Relaxed crystal structures

Sc5N4 (C2/m), relaxed in r2SCAN:
{"group": "C2/m", "cell": {"a": 10.608, "b": 3.198, "c": 7.851, "beta": 119.93}, "sites": [["Sc", "2c", 0, 0, 0.5], ["Sc", "4i", 0.2036, 0, 0.3096], ["Sc", "4i", 0.3932, 0, 0.1107], ["N", "4i", 0.2018, 0, 0.8036], ["N", "4i", 0.4, 0, 0.6016]]}

Sc4TaN5 (P63/mmc), relaxed in r2SCAN:
{"group": "P6_3/mmc", "cell": {"a": 3.127, "c": 26.128}, "sites": [["Ta", "2d", "1/3", "2/3", 0.75], ["Sc", "4f", "1/3", "2/3", 0.0499], ["Sc", "4e", 0, 0, 0.1496], ["N", "2a", 0, 0, 0], ["N", "4f", "1/3", "2/3", 0.6004], ["N", "4f", "1/3", "2/3", 0.2001]]}

Sc5N4 (R-3m), relaxed in PBEsol:
{"group": "R-3m", "cell": {"a": 3.181, "c": 38.946}, "sites": [["Sc", "3a", 0, 0, 0], ["Sc", "6c", 0, 0, 0.2045], ["Sc", "6c", 0, 0, 0.3976], ["N", "6c", 0, 0, 0.1009], ["N", "6c", 0, 0, 0.2999]]}
